Relaxed point defects in Zr2MgCrN4 (I-4m2)

Each is one defect in a periodic cell, named by the atoms that it adds and removes. Nearby atoms may have rearranged, and its site needn't be the most stable one. Unless it was free, the lattice is the bulk crystal's, which may come from another functional.

One interstitial H atom (Cr5HMg5N20Zr10, net moment 14.5 μB), relaxed in r2SCAN with the lattice free:
41
Lattice="-4.4923 -13.4284 0.0155 0.0012 -22.3811 0.0022 6.7244 20.1422 4.4053" pbc="T T T"
N -2.247 -26.852 0.021
Mg -2.255 -24.585 0.028
N -2.257 -22.353 0.041
Mg -2.24 -20.121 0.021
N -2.255 -17.884 0.027
Mg -2.263 -15.651 0.024
N -0.024 -15.642 0.004
N -2.244 -13.406 0.034
Mg -2.256 -11.166 0.032
N -2.26 -8.916 0.023
Zr -0.011 -8.914 0.001
Mg -2.32 -29.078 0.167
Cr 2.439 0.019 2.146
N -0.234 -22.363 2.211
Zr -0.045 -20.031 2.215
N -0.018 -17.878 2.228
N 2.231 -15.651 2.24
Zr -0.026 -15.644 2.242
N 0.095 -13.401 2.227
Cr 2.24 -13.406 2.223
Zr -0.008 -11.167 2.214
N 2.236 -11.183 2.214
N -0.002 -8.93 2.22
Zr 0 -6.692 2.248
N 2.236 -6.675 2.198
N -0.026 -4.459 2.216
Cr 2.23 -4.452 2.211
Zr -0.029 -2.306 2.204
N 2.221 -2.184 2.212
N 2.235 2.23 2.205
Cr 2.235 4.496 2.225
Cr 2.18 -8.925 2.256
H 0.623 0.041 2.788
N 2.236 -13.404 4.416
Zr 2.236 -6.688 4.421
N 2.225 -4.447 4.405
N 2.212 0.019 4.391
Zr 2.219 2.223 4.395
Zr 6.715 2.274 4.4
N 2.221 4.491 4.406
Zr 2.242 6.74 4.405
